Relaxed point defects in GaSe2 (P-1)

Each is one defect in a periodic cell, named by the atoms that it adds and removes. Nearby atoms may have rearranged, and its site needn't be the most stable one. Unless it was free, the lattice is the bulk crystal's, which may come from another functional.

Se in place of one Ga atom (Ga15Se33, atomic moments summing to 0.7 μB), relaxed in HSE06:
48
Lattice="-3.8065 6.7307 -7.505 -8.5654 -2.0752 7.5798 -2.5333 8.6988 7.7751" pbc="T T T"
Se -5.673 7.167 -4.536
Se -3.043 4.675 -2.784
Ga -5.466 8.286 -2.331
Se -0.965 1.695 -1.028
Se -9.389 6.515 -0.525
Se -5.35 6.783 -0.521
Se -6.395 11.877 -0.443
Se -7.8 3.226 0.653
Se -3.945 3.284 0.755
Se -5.946 13.834 0.83
Se -8.575 8.259 0.877
Se -4.606 8.545 0.886
Se -12.203 6.249 2.093
Ga -7.588 1.865 2.513
Ga -3.783 1.915 2.639
Ga -8.313 6.818 2.7
Ga -4.464 7.077 2.665
Ga -5.521 12.484 2.682
Se -5.687 0.331 2.847
Ga -9.311 12.091 2.788
Se -6.253 5.453 2.923
Se -2.477 5.614 2.878
Se -11.079 10.415 2.989
Se -7.271 10.756 2.957
Se -9.835 5.052 3.189
Se -7.649 2.716 4.834
Ga -9.579 1.196 4.877
Se -3.829 2.843 4.917
Se -8.349 7.925 4.945
Se -4.513 8.008 4.954
Se -9.373 13.041 5.048
Ga -5.692 1.228 5.154
Ga -10.3 6.357 5.172
Ga -6.411 6.463 5.15
Ga -2.57 6.508 5.172
Se -12.222 7.767 5.303
Ga -11.149 11.344 5.295
Ga -7.324 11.662 5.276
Se -6.299 5.013 7.023
Se -9.791 4.949 7.067
Se -7.26 10.23 7.119
Se -11.137 10.017 7.199
Se -8.932 1.201 8.183
Se -5.87 6.804 8.45
Se -9.41 6.703 8.539
Ga -9.223 5.166 10.308
Se -12.07 9.005 10.38
Se -9.32 6.081 12.581

Se in place of one Ga atom (Ga15Se33, charge +3), relaxed in HSE06:
48
Lattice="-3.8065 6.7307 -7.505 -8.5654 -2.0752 7.5798 -2.5333 8.6988 7.7751" pbc="T T T"
Se -5.332 7.564 -4.701
Se -2.978 4.597 -2.816
Ga -5.572 8.109 -2.236
Se -0.989 1.694 -0.828
Se -9.49 6.456 -0.483
Se -5.357 6.63 -0.47
Se -6.515 11.854 -0.505
Se -1.476 3.518 0.435
Se -4.035 3.247 0.706
Se -7.536 3.27 0.706
Se -4.61 8.537 0.758
Se -8.646 8.23 0.863
Se -6.236 13.75 0.866
Ga -7.582 1.872 2.562
Ga -8.402 6.718 2.62
Ga -4.511 7.173 2.63
Ga -3.779 1.84 2.72
Ga -5.504 12.408 2.651
Se -5.638 0.295 2.841
Se -2.54 5.727 2.834
Ga -9.29 12.005 2.783
Se -6.238 5.467 2.864
Se -7.27 10.662 2.922
Se -9.981 5.001 3.032
Se -12.796 7.601 2.984
Se -11.146 10.439 3.067
Ga -9.559 1.073 4.894
Se -7.647 2.634 4.882
Se -8.374 7.865 4.898
Se -4.552 8.072 4.927
Se -3.802 2.755 4.973
Se -9.295 13.097 4.993
Ga -10.1 6.104 5.102
Ga -6.402 6.499 5.053
Ga -5.704 1.132 5.192
Ga -2.628 6.56 5.154
Ga -7.301 11.653 5.189
Ga -11.145 11.483 5.334
Se -12.137 7.482 5.384
Se -6.243 5.007 6.967
Se -9.243 4.899 7.096
Se -7.04 10.187 7.052
Se -10.784 10.118 7.178
Se -6.021 6.728 8.428
Se -9.233 6.711 8.49
Se -12.011 8.98 10.334
Ga -9.254 5.22 10.352
Se -9.363 6.13 12.631

One interstitial Ga atom (Ga17Se32, charge -3), relaxed in r2SCAN+rVV10:
49
Lattice="-3.8065 6.7307 -7.505 -8.5654 -2.0752 7.5798 -2.5333 8.6988 7.7751" pbc="T T T"
Se -5.475 7.277 -4.547
Se -6.818 4.83 -2.697
Se -2.904 5.02 -2.61
Ga -5.627 8.15 -2.245
Se -1.314 1.516 -1.331
Se -9.368 6.058 -0.752
Se -6.123 11.324 -0.463
Se -5.651 6.723 -0.395
Se -3.722 3.396 0.766
Se -6.073 14.598 0.849
Se -7.672 3.463 0.889
Se -8.417 8.853 0.977
Se -4.579 8.332 1.071
Ga -5.483 12.293 1.613
Ga -8.954 10.85 2.144
Ga -7.497 1.808 2.511
Ga -3.723 1.894 2.556
Ga -4.33 6.676 2.73
Ga -8.428 7.252 2.683
Se -2.477 5.159 2.797
Se -6.567 5.541 2.792
Ga -12.211 6.837 2.925
Se -10.132 5.467 2.999
Se -6.853 10.996 3.301
Se -10.951 10.354 3.475
Ga -9.772 1.279 4.839
Se -7.588 2.478 4.887
Se -3.92 2.703 4.878
Se -4.547 7.541 4.996
Ga -5.633 0.951 5.061
Ga -6.537 6.196 5.15
Se -8.385 7.869 5.138
Se -12.299 7.646 5.238
Ga -10.236 6.245 5.324
Ga -11.072 11.92 5.341
Ga -7.341 12.245 5.33
Ga -2.5 6.79 6.198
Se -6.553 4.626 6.86
Se -10.273 4.645 7.014
Se -7.339 10.553 6.999
Se -11.2 10.521 7.234
Ga -7.824 -0.411 7.346
Se -5.549 6.117 8.444
Se -9.313 6.303 8.54
Se -8.223 1.544 8.654
Ga -9.29 4.713 10.257
Se -12.066 9.158 10.275
Se -8.114 8.949 10.416
Se -9.547 5.999 12.302

One interstitial Ga atom (Ga17Se32, atomic moments summing to 0.7 μB), loosely relaxed in r2SCAN+rVV10:
49
Lattice="-3.8065 6.7307 -7.505 -8.5654 -2.0752 7.5798 -2.5333 8.6988 7.7751" pbc="T T T"
Se -5.514 7.181 -4.69
Se -2.721 4.629 -2.656
Ga -5.618 8.05 -2.356
Se -0.955 1.275 -0.794
Se -9.432 5.969 -0.767
Se -5.546 6.625 -0.518
Se -6.274 11.923 -0.387
Ga -10.321 7.668 0.539
Se -4.687 8.428 0.825
Se -7.736 3.191 0.895
Se -3.835 3.385 0.885
Se -8.45 8.972 1.034
Ga -7.536 1.62 2.608
Ga -3.756 1.846 2.629
Se -10.289 5.674 2.714
Ga -12.46 6.894 2.696
Ga -4.578 6.985 2.651
Ga -8.291 7.31 2.688
Ga -9.19 12.065 2.777
Ga -5.285 12.404 2.813
Se -6.587 5.54 2.858
Se -2.625 5.478 2.933
Se -11 10.442 3.144
Se -7.11 10.813 3.23
Se -4.658 7.948 4.913
Se -7.545 2.405 4.967
Se -3.862 2.654 4.956
Se -12.454 7.739 5.016
Se -9.326 13.194 5.013
Ga -5.578 0.873 5.065
Ga -10.357 6.412 5.111
Se -8.462 7.98 5.066
Ga -9.466 0.818 5.152
Ga -6.547 6.386 5.204
Ga -2.647 6.523 5.205
Ga -11.174 11.57 5.331
Ga -7.237 11.879 5.418
Se -10.203 4.804 6.799
Se -6.362 4.917 7.004
Se -11.048 10.165 7.196
Se -7.235 10.386 7.204
Se -9.42 6.468 8.342
Se -8.741 1.644 8.354
Se -5.575 6.705 8.396
Se -14.126 11.708 8.528
Ga -9.289 4.977 10.141
Se -11.953 8.756 10.533
Se -8.067 8.857 10.465
Se -9.464 6.084 12.307

One interstitial Ga atom (Ga17Se32, charge +1), loosely relaxed in HSE06:
49
Lattice="-3.8065 6.7307 -7.505 -8.5654 -2.0752 7.5798 -2.5333 8.6988 7.7751" pbc="T T T"
Se -5.551 7.089 -4.645
Se -2.8 4.696 -2.709
Ga -5.64 8.019 -2.317
Se -9.416 5.914 -0.846
Se -0.933 1.617 -0.709
Se -5.554 6.655 -0.44
Se -6.278 11.88 -0.408
Ga -10.215 7.51 0.607
Se -7.72 3.174 0.821
Se -4.72 8.482 0.846
Se -3.804 3.355 0.888
Se -8.505 9.009 1.07
Ga -7.514 1.656 2.572
Ga -3.754 1.82 2.633
Se -10.207 5.647 2.726
Ga -4.555 7.082 2.695
Ga -12.423 6.698 2.781
Ga -8.213 7.41 2.751
Ga -9.225 12.001 2.765
Ga -5.345 12.431 2.769
Se -2.665 5.515 2.889
Se -6.554 5.634 2.903
Se -11.082 10.399 3.066
Se -7.114 10.803 3.217
Se -7.51 2.487 4.924
Se -3.859 2.643 4.945
Ga -9.482 1.03 5.037
Se -12.451 7.69 4.993
Se -4.594 7.985 5.001
Se -9.37 13.113 4.998
Ga -5.597 0.889 5.056
Ga -10.309 6.428 5.131
Se -8.447 8.021 5.11
Ga -6.513 6.451 5.247
Ga -2.645 6.465 5.188
Ga -11.206 11.485 5.303
Ga -7.262 11.862 5.405
Se -10.233 4.84 6.83
Se -6.377 4.94 7.003
Se -11.035 10.123 7.189
Se -7.157 10.377 7.193
Se -8.771 1.326 8.267
Se -9.439 6.493 8.347
Se -5.572 6.672 8.416
Se -14.122 11.678 8.447
Ga -9.326 5.011 10.142
Se -11.973 8.82 10.54
Se -8.089 8.861 10.471
Se -9.464 6.036 12.336

One interstitial Ga atom (Ga17Se32, atomic moments summing to 0.7 μB), loosely relaxed in HSE06:
49
Lattice="-3.8065 6.7307 -7.505 -8.5654 -2.0752 7.5798 -2.5333 8.6988 7.7751" pbc="T T T"
Se -5.517 7.191 -4.689
Se -2.724 4.622 -2.665
Ga -5.62 8.054 -2.36
Se -0.948 1.302 -0.791
Se -9.458 5.961 -0.784
Se -5.536 6.637 -0.521
Se -6.281 11.939 -0.39
Ga -10.315 7.679 0.529
Se -4.689 8.408 0.829
Se -7.739 3.178 0.888
Se -3.833 3.373 0.874
Se -8.466 8.994 1.084
Ga -7.54 1.615 2.605
Ga -3.757 1.847 2.622
Se -10.277 5.665 2.729
Ga -12.444 6.882 2.693
Ga -4.577 6.976 2.658
Ga -8.295 7.305 2.697
Ga -9.191 12.058 2.778
Ga -5.293 12.4 2.81
Se -6.591 5.548 2.867
Se -2.628 5.477 2.935
Se -11.011 10.447 3.134
Se -7.116 10.814 3.228
Se -3.867 2.65 4.944
Se -4.65 7.947 4.915
Se -7.54 2.401 4.956
Se -12.443 7.724 5.008
Se -9.318 13.193 5.008
Ga -9.465 0.83 5.146
Ga -5.58 0.874 5.061
Ga -10.35 6.407 5.116
Se -8.456 7.97 5.066
Ga -6.538 6.395 5.206
Ga -2.645 6.528 5.202
Ga -11.166 11.573 5.323
Ga -7.237 11.878 5.411
Se -10.207 4.811 6.81
Se -6.358 4.932 7.006
Se -11.049 10.179 7.191
Se -7.238 10.4 7.205
Se -9.421 6.45 8.345
Se -8.733 1.637 8.364
Se -5.572 6.691 8.397
Se -14.127 11.697 8.523
Ga -9.297 4.975 10.151
Se -11.961 8.762 10.539
Se -8.07 8.863 10.47
Se -9.454 6.079 12.317

One interstitial Ga atom (Ga17Se32, charge -1), loosely relaxed in HSE06:
49
Lattice="-3.8065 6.7307 -7.505 -8.5654 -2.0752 7.5798 -2.5333 8.6988 7.7751" pbc="T T T"
Se -5.468 7.286 -4.684
Se -6.605 4.583 -2.816
Se -2.641 4.437 -2.587
Ga -5.453 8.341 -2.438
Se -0.653 0.947 -0.745
Se -5.421 6.793 -0.669
Se -9.094 5.85 -0.512
Se -6.226 12.063 -0.371
Se -8.518 8.819 0.726
Se -3.824 3.249 0.82
Se -4.611 8.493 0.807
Se -7.578 3.006 1.104
Ga -12.514 6.482 1.462
Ga -8.6 7.16 2.423
Ga -3.779 1.754 2.619
Ga -4.697 7.04 2.622
Ga -7.561 1.28 2.697
Se -10.509 5.678 2.673
Se -6.709 5.574 2.761
Ga -9.156 12.164 2.819
Ga -5.139 12.176 2.883
Se -2.727 5.571 2.998
Se -11.006 10.583 3.078
Se -7.164 10.752 3.131
Se -8.615 7.983 4.841
Se -3.888 2.634 4.894
Se -4.851 7.95 4.889
Se -7.39 2.201 5.009
Ga -10.643 6.562 5.012
Ga -6.783 6.432 5.065
Ga -2.739 6.69 5.249
Se -12.466 8.031 5.182
Ga -5.408 0.716 5.265
Ga -7.224 11.746 5.353
Ga -9.332 1.039 5.931
Ga -11.339 12.543 6.051
Se -10.161 4.873 6.615
Se -6.069 4.964 6.889
Se -7.176 10.255 7.143
Se -11.009 10.45 7.07
Se -9.057 2.084 8.249
Se -9.324 6.414 8.218
Ga -6.871 3.002 8.374
Se -5.561 6.744 8.37
Se -14.025 11.661 8.71
Ga -9.377 5.002 10.104
Se -11.941 8.502 10.608
Se -7.975 8.69 10.594
Se -9.567 6.214 12.195

One interstitial Ga atom (Ga17Se32, charge -2, atomic moments summing to 0.6 μB), relaxed in HSE06:
49
Lattice="-3.8065 6.7307 -7.505 -8.5654 -2.0752 7.5798 -2.5333 8.6988 7.7751" pbc="T T T"
Se -5.6 7.218 -4.638
Se -6.617 4.538 -2.643
Se -2.686 4.335 -2.548
Ga -5.521 8.293 -2.408
Se -0.792 0.953 -0.75
Se -5.497 6.722 -0.66
Se -9.432 6.482 -0.592
Se -6.274 12.069 -0.416
Se -3.802 3.234 0.68
Se -7.67 3.094 0.824
Se -8.417 8.156 0.794
Se -4.704 8.414 0.822
Ga -12.554 6.308 1.487
Ga -7.728 1.515 2.582
Ga -3.778 1.871 2.577
Ga -8.34 6.517 2.563
Ga -4.611 6.943 2.631
Ga -10.543 8.536 2.642
Se -10.541 5.326 2.71
Se -5.58 0.243 2.792
Ga -9.021 12.477 2.785
Se -6.307 5.175 2.921
Ga -5.151 12.119 2.901
Se -2.495 5.773 2.999
Se -7.247 10.773 3.034
Se -11.057 11.103 2.963
Se -3.844 2.842 4.847
Se -8.482 7.656 4.778
Se -4.824 7.961 4.835
Se -7.685 2.506 4.871
Ga -10.586 6.332 5.004
Ga -5.644 1.197 5.069
Se -12.389 7.875 5.123
Ga -6.514 6.228 5.184
Ga -2.679 6.825 5.28
Ga -7.246 11.648 5.337
Ga -11.146 11.775 5.316
Ga -9.301 1.178 6.253
Se -10.199 4.87 6.834
Se -11.073 10.2 7.043
Se -7.23 10.161 7.133
Se -6.265 4.998 7.161
Se -9.453 6.704 8.155
Se -5.5 6.955 8.307
Se -8.802 1.938 8.545
Se -14.036 11.61 8.718
Ga -9.435 5.498 10.173
Se -11.913 8.519 10.362
Se -9.414 6.369 12.517

One interstitial Ga atom (Ga17Se32, charge -3), relaxed in HSE06:
49
Lattice="-3.8065 6.7307 -7.505 -8.5654 -2.0752 7.5798 -2.5333 8.6988 7.7751" pbc="T T T"
Se -5.473 7.274 -4.53
Se -6.812 4.838 -2.693
Se -2.896 5.016 -2.607
Ga -4.803 3.556 -2.446
Ga -5.628 8.151 -2.234
Se -1.297 1.499 -1.364
Se -9.37 6.069 -0.77
Se -6.124 11.32 -0.478
Se -5.649 6.733 -0.377
Se -3.754 3.368 0.765
Se -7.672 3.455 0.875
Se -6.056 14.612 0.85
Se -8.431 8.851 0.984
Se -4.596 8.321 1.07
Ga -5.502 12.295 1.595
Ga -8.96 10.846 2.154
Ga -7.509 1.807 2.501
Ga -3.719 1.883 2.564
Ga -4.327 6.664 2.73
Ga -8.433 7.259 2.693
Se -2.477 5.152 2.78
Se -6.577 5.556 2.803
Ga -12.212 6.832 2.929
Se -10.132 5.475 3.011
Se -6.854 11.009 3.301
Se -10.967 10.341 3.473
Ga -9.765 1.283 4.834
Se -7.585 2.488 4.861
Se -3.919 2.696 4.881
Se -4.531 7.536 4.995
Ga -5.641 0.961 5.055
Se -8.378 7.863 5.141
Ga -6.525 6.204 5.154
Se -12.301 7.642 5.233
Ga -10.233 6.253 5.329
Ga -11.045 11.913 5.335
Ga -2.493 6.794 6.209
Se -6.554 4.631 6.858
Se -10.253 4.667 7.028
Se -7.321 10.559 6.997
Se -11.178 10.525 7.233
Ga -7.824 -0.395 7.337
Se -5.562 6.095 8.436
Se -9.326 6.289 8.545
Se -8.24 1.539 8.668
Ga -9.297 4.705 10.267
Se -12.09 9.178 10.262
Se -8.125 8.958 10.418
Se -9.522 5.982 12.321

One interstitial Ga atom (Ga17Se32, charge +3), loosely relaxed in HSE06:
49
Lattice="-3.8065 6.7307 -7.505 -8.5654 -2.0752 7.5798 -2.5333 8.6988 7.7751" pbc="T T T"
Se -5.571 7.134 -4.66
Se -2.921 4.539 -2.74
Ga -5.647 8.088 -2.352
Se -9.424 6.486 -0.549
Se -5.567 6.724 -0.463
Se -6.164 11.821 -0.454
Se -7.616 3.072 0.744
Se -8.486 8.279 0.704
Se -3.822 3.275 0.757
Se -4.723 8.52 0.863
Ga -7.577 1.607 2.542
Ga -3.764 1.832 2.575
Ga -12.353 6.699 2.72
Ga -8.446 6.893 2.734
Ga -4.578 7.1 2.702
Ga -5.394 12.282 2.741
Se -10.331 5.346 2.807
Ga -9.172 12.101 2.841
Se -6.465 5.471 2.876
Se -2.583 5.646 2.901
Se -11.093 10.518 2.985
Se -7.232 10.641 3.04
Se -7.62 2.587 4.856
Se -3.844 2.766 4.863
Ga -9.517 1.027 5.037
Ga -5.644 1.104 5.02
Se -12.37 7.65 4.97
Se -8.502 7.781 5.027
Se -4.647 7.914 5.046
Se -9.282 13.055 5.084
Ga -10.403 6.175 5.181
Ga -6.541 6.329 5.187
Ga -2.626 6.495 5.22
Ga -7.263 11.594 5.335
Ga -11.154 11.549 5.5
Se -9.291 -0.376 6.915
Se -10.202 4.747 7.01
Se -5.877 4.814 7.001
Se -10.947 9.97 7.159
Se -7.07 10.174 7.157
Ga -6.861 2.757 8.243
Se -8.99 1.48 8.34
Se -9.336 6.549 8.316
Se -5.576 6.682 8.423
Se -14.058 11.599 8.465
Ga -9.356 5.22 10.217
Se -8.107 8.872 10.538
Se -11.977 8.729 10.576
Se -9.355 6.095 12.526
